Relaxed surfaces of La2CuSe4O12 (P21/c)

Miller indices refer to the conventional cell with roughly a = 10.9 Å, b = 7.2 Å, c = 8.5 Å, beta = 110.4°. A slab's termination, or an adsorbate's site, needn't be the most stable one. Unless it was free, the lattice is the bulk crystal's, which may come from another functional.

A (102) slab with H added as an adsorbate (6 Cu, 1 H, 12 La, 72 O and 24 Se atoms, net moment 1.4 μB), relaxed in r2SCAN with the first 72 atoms held:
115
Lattice="7.1474 0 0 0 25.4829 0 0 0 25.5821" pbc="T T F"
O 2.337 1.832 6.627
O 1.237 14.573 6.627
Se 1.152 9.496 7.137
Se 2.421 22.238 7.137
O 2.485 10.642 7.219
O 1.089 23.385 7.217
O 0.535 3.691 7.341
O 3.04 16.432 7.341
O 5.024 8.442 7.442
O 5.698 21.184 7.441
Se 2.16 3.158 7.636
Se 1.414 15.899 7.636
O 7.082 10.664 7.741
O 3.639 23.405 7.742
O 6.968 0.281 7.988
O 3.753 13.023 7.988
La 1.333 12.631 8.19
La 2.24 25.373 8.19
Se 5.826 1.488 8.38
Cu 6.959 5.045 8.375
O 1.432 8.456 8.361
Se 4.895 14.229 8.38
Cu 3.764 17.786 8.375
O 2.14 21.198 8.36
Se 4.393 7.327 8.526
La 4.708 10.624 8.49
Se 6.329 20.069 8.526
La 6.013 23.366 8.49
O 5.62 6.188 8.876
O 5.102 18.929 8.874
O 4.633 0.384 8.96
O 6.088 13.125 8.96
O 1.987 2.26 9.088
O 1.587 15.001 9.089
O 6.324 2.142 9.86
O 0.916 4.759 9.885
O 4.489 8.427 9.907
O 2.751 11.044 9.932
O 4.397 14.883 9.86
O 2.658 17.5 9.885
O 6.232 21.168 9.907
O 0.823 23.785 9.932
O 2.767 6.451 10.609
O 0.807 19.192 10.609
O 2.462 0.09 10.711
O 1.112 12.832 10.711
O 5.598 11.037 10.776
O 5.123 23.778 10.776
Se 1.222 5.943 11.112
Se 2.352 18.685 11.112
O 3.672 2.905 11.343
O 7.049 15.646 11.343
La 1.203 2.46 11.35
Se 2.284 11.75 11.386
La 2.37 15.202 11.35
Se 1.29 24.492 11.386
Cu 3.574 7.911 11.541
Cu 0 20.653 11.541
O 0.098 0.177 11.739
La 4.777 0.621 11.732
Se 4.864 4.072 11.696
O 3.476 12.918 11.739
La 5.944 13.362 11.732
Se 5.858 16.814 11.696
Se 5.925 9.88 11.97
Se 4.796 22.621 11.97
O 1.549 4.786 12.306
O 2.024 17.527 12.306
O 6.036 2.991 12.371
O 4.685 15.733 12.371
O 4.38 9.372 12.473
O 6.341 22.113 12.473
O 4.45 23.82 13.145
O 2.658 1.087 13.209
O 4.388 4.731 13.168
O 2.647 7.459 13.187
O 6.26 11.098 13.156
O 0.894 13.861 13.248
O 6.302 17.471 13.195
O 1.054 20.196 13.183
O 5.513 0.868 14.015
O 5.17 13.594 14
O 1.014 2.802 14.204
O 1.595 9.704 14.218
O 2.515 15.569 14.271
O 2.793 21.822 14.426
La 1.101 17.912 14.541
La 2.412 5.249 14.599
Se 2.791 8.541 14.574
H 3.995 20.69 14.637
Se 1.172 21.256 14.564
Se 2.206 1.674 14.732
O 5.696 7.437 14.682
Cu 0.23 10.811 14.716
O 4.747 20.023 14.662
Se 1.327 14.409 14.774
La 5.783 3.266 14.892
La 4.894 15.861 14.891
Cu 3.514 23.53 14.852
O 3.359 2.858 15.153
O 0.161 15.603 15.192
O 0.037 5.245 15.339
Se 5.706 0.017 15.494
Se 5.03 12.661 15.455
O 3.438 17.866 15.562
O 2.128 7.435 15.652
O 6.651 12.222 15.749
O 1.37 20.023 15.694
O 4.091 24.996 15.832
O 4.635 5.268 15.853
Se 5.969 6.413 15.923
O 5.97 18.075 15.895
Se 4.589 19.011 16.085
O 4.777 14.009 16.445
O 5.93 1.361 16.471

A (102) slab with H added as an adsorbate (6 Cu, 1 H, 12 La, 72 O and 24 Se atoms, net moment 1.4 μB), relaxed in r2SCAN with the first 72 atoms held:
115
Lattice="7.1474 0 0 0 25.4829 0 0 0 25.5821" pbc="T T F"
O 2.337 1.832 6.627
O 1.237 14.573 6.627
Se 1.152 9.496 7.137
Se 2.421 22.238 7.137
O 2.485 10.642 7.219
O 1.089 23.385 7.217
O 0.535 3.691 7.341
O 3.04 16.432 7.341
O 5.024 8.442 7.442
O 5.698 21.184 7.441
Se 2.16 3.158 7.636
Se 1.414 15.899 7.636
O 7.082 10.664 7.741
O 3.639 23.405 7.742
O 6.968 0.281 7.988
O 3.753 13.023 7.988
La 1.333 12.631 8.19
La 2.24 25.373 8.19
Se 5.826 1.488 8.38
Cu 6.959 5.045 8.375
O 1.432 8.456 8.361
Se 4.895 14.229 8.38
Cu 3.764 17.786 8.375
O 2.14 21.198 8.36
Se 4.393 7.327 8.526
La 4.708 10.624 8.49
Se 6.329 20.069 8.526
La 6.013 23.366 8.49
O 5.62 6.188 8.876
O 5.102 18.929 8.874
O 4.633 0.384 8.96
O 6.088 13.125 8.96
O 1.987 2.26 9.088
O 1.587 15.001 9.089
O 6.324 2.142 9.86
O 0.916 4.759 9.885
O 4.489 8.427 9.907
O 2.751 11.044 9.932
O 4.397 14.883 9.86
O 2.658 17.5 9.885
O 6.232 21.168 9.907
O 0.823 23.785 9.932
O 2.767 6.451 10.609
O 0.807 19.192 10.609
O 2.462 0.09 10.711
O 1.112 12.832 10.711
O 5.598 11.037 10.776
O 5.123 23.778 10.776
Se 1.222 5.943 11.112
Se 2.352 18.685 11.112
O 3.672 2.905 11.343
O 7.049 15.646 11.343
La 1.203 2.46 11.35
Se 2.284 11.75 11.386
La 2.37 15.202 11.35
Se 1.29 24.492 11.386
Cu 3.574 7.911 11.541
Cu 0 20.653 11.541
O 0.098 0.177 11.739
La 4.777 0.621 11.732
Se 4.864 4.072 11.696
O 3.476 12.918 11.739
La 5.944 13.362 11.732
Se 5.858 16.814 11.696
Se 5.925 9.88 11.97
Se 4.796 22.621 11.97
O 1.549 4.786 12.306
O 2.024 17.527 12.306
O 6.036 2.991 12.371
O 4.685 15.733 12.371
O 4.38 9.372 12.473
O 6.341 22.113 12.473
O 4.455 23.822 13.148
O 2.654 1.083 13.209
O 4.387 4.726 13.171
O 2.666 7.44 13.189
O 6.265 11.099 13.153
O 0.926 13.882 13.239
O 6.277 17.522 13.199
O 0.964 20.144 13.195
H 5.457 19.075 13.648
O 5.512 0.861 14.01
O 5.199 13.578 14.01
O 1.008 2.798 14.203
O 1.575 9.663 14.171
O 5.06 19.797 14.195
O 2.556 15.556 14.325
O 2.594 21.942 14.285
La 2.409 5.24 14.601
Se 2.786 8.53 14.57
La 1.183 17.925 14.556
Se 1.082 21.247 14.564
Se 2.198 1.668 14.732
O 5.689 7.429 14.7
Cu 0.246 10.789 14.719
Se 1.349 14.397 14.778
Cu 3.417 23.553 14.789
La 5.776 3.253 14.895
La 4.93 15.807 14.938
O 3.352 2.85 15.155
O 0.186 15.598 15.181
O 0.031 5.232 15.342
O 3.558 17.929 15.402
Se 5.049 12.618 15.452
Se 5.67 25.478 15.486
O 2.122 7.426 15.65
O 1.432 20.009 15.674
O 6.666 12.196 15.761
Se 4.748 19.089 15.775
O 4.042 24.986 15.789
O 4.63 5.253 15.861
Se 5.965 6.398 15.934
O 6.052 18.027 15.917
O 5.887 1.332 16.473
O 4.778 13.955 16.459

A (102) slab (6 Cu, 12 La, 72 O and 24 Se atoms), relaxed in r2SCAN with the first 72 atoms held:
114
Lattice="7.1474 0 0 0 25.4829 0 0 0 25.5821" pbc="T T F"
O 2.337 1.832 6.627
O 1.237 14.573 6.627
Se 1.152 9.496 7.137
Se 2.421 22.238 7.137
O 2.485 10.642 7.219
O 1.089 23.385 7.217
O 0.535 3.691 7.341
O 3.04 16.432 7.341
O 5.024 8.442 7.442
O 5.698 21.184 7.441
Se 2.16 3.158 7.636
Se 1.414 15.899 7.636
O 7.082 10.664 7.741
O 3.639 23.405 7.742
O 6.968 0.281 7.988
O 3.753 13.023 7.988
La 1.333 12.631 8.19
La 2.24 25.373 8.19
Se 5.826 1.488 8.38
Cu 6.959 5.045 8.375
O 1.432 8.456 8.361
Se 4.895 14.229 8.38
Cu 3.764 17.786 8.375
O 2.14 21.198 8.36
Se 4.393 7.327 8.526
La 4.708 10.624 8.49
Se 6.329 20.069 8.526
La 6.013 23.366 8.49
O 5.62 6.188 8.876
O 5.102 18.929 8.874
O 4.633 0.384 8.96
O 6.088 13.125 8.96
O 1.987 2.26 9.088
O 1.587 15.001 9.089
O 6.324 2.142 9.86
O 0.916 4.759 9.885
O 4.489 8.427 9.907
O 2.751 11.044 9.932
O 4.397 14.883 9.86
O 2.658 17.5 9.885
O 6.232 21.168 9.907
O 0.823 23.785 9.932
O 2.767 6.451 10.609
O 0.807 19.192 10.609
O 2.462 0.09 10.711
O 1.112 12.832 10.711
O 5.598 11.037 10.776
O 5.123 23.778 10.776
Se 1.222 5.943 11.112
Se 2.352 18.685 11.112
O 3.672 2.905 11.343
O 7.049 15.646 11.343
La 1.203 2.46 11.35
Se 2.284 11.75 11.386
La 2.37 15.202 11.35
Se 1.29 24.492 11.386
Cu 3.574 7.911 11.541
Cu 0 20.653 11.541
O 0.098 0.177 11.739
La 4.777 0.621 11.732
Se 4.864 4.072 11.696
O 3.476 12.918 11.739
La 5.944 13.362 11.732
Se 5.858 16.814 11.696
Se 5.925 9.88 11.97
Se 4.796 22.621 11.97
O 1.549 4.786 12.306
O 2.024 17.527 12.306
O 6.036 2.991 12.371
O 4.685 15.733 12.371
O 4.38 9.372 12.473
O 6.341 22.113 12.473
O 2.659 1.085 13.217
O 4.385 4.725 13.172
O 2.626 7.47 13.181
O 6.258 11.085 13.169
O 0.915 13.817 13.209
O 6.34 17.463 13.172
O 0.949 20.187 13.169
O 4.472 23.846 13.161
O 5.521 0.861 14.003
O 5.204 13.589 13.995
O 2.36 22.19 14.087
O 1.005 2.792 14.215
O 1.567 9.72 14.237
O 2.566 15.524 14.21
Se 0.958 21.299 14.526
La 2.406 5.248 14.599
Se 2.765 8.547 14.57
La 1.166 17.974 14.604
Se 2.201 1.67 14.738
O 5.681 7.425 14.679
Cu 0.18 10.805 14.711
Se 1.374 14.396 14.732
O 5.135 20.147 14.698
Cu 3.421 23.543 14.716
La 5.772 3.252 14.9
La 4.95 15.974 14.904
O 3.353 2.855 15.158
O 0.222 15.577 15.158
O 0.026 5.234 15.332
O 3.57 17.976 15.303
Se 4.984 12.694 15.444
Se 5.719 25.459 15.458
O 2.114 7.436 15.646
O 1.477 20.158 15.641
O 4.096 24.904 15.746
O 6.596 12.138 15.757
O 4.626 5.257 15.854
Se 5.96 6.404 15.92
O 6.111 17.952 15.879
Se 4.795 19.125 15.92
O 5.881 1.298 16.467
O 4.811 14.015 16.456
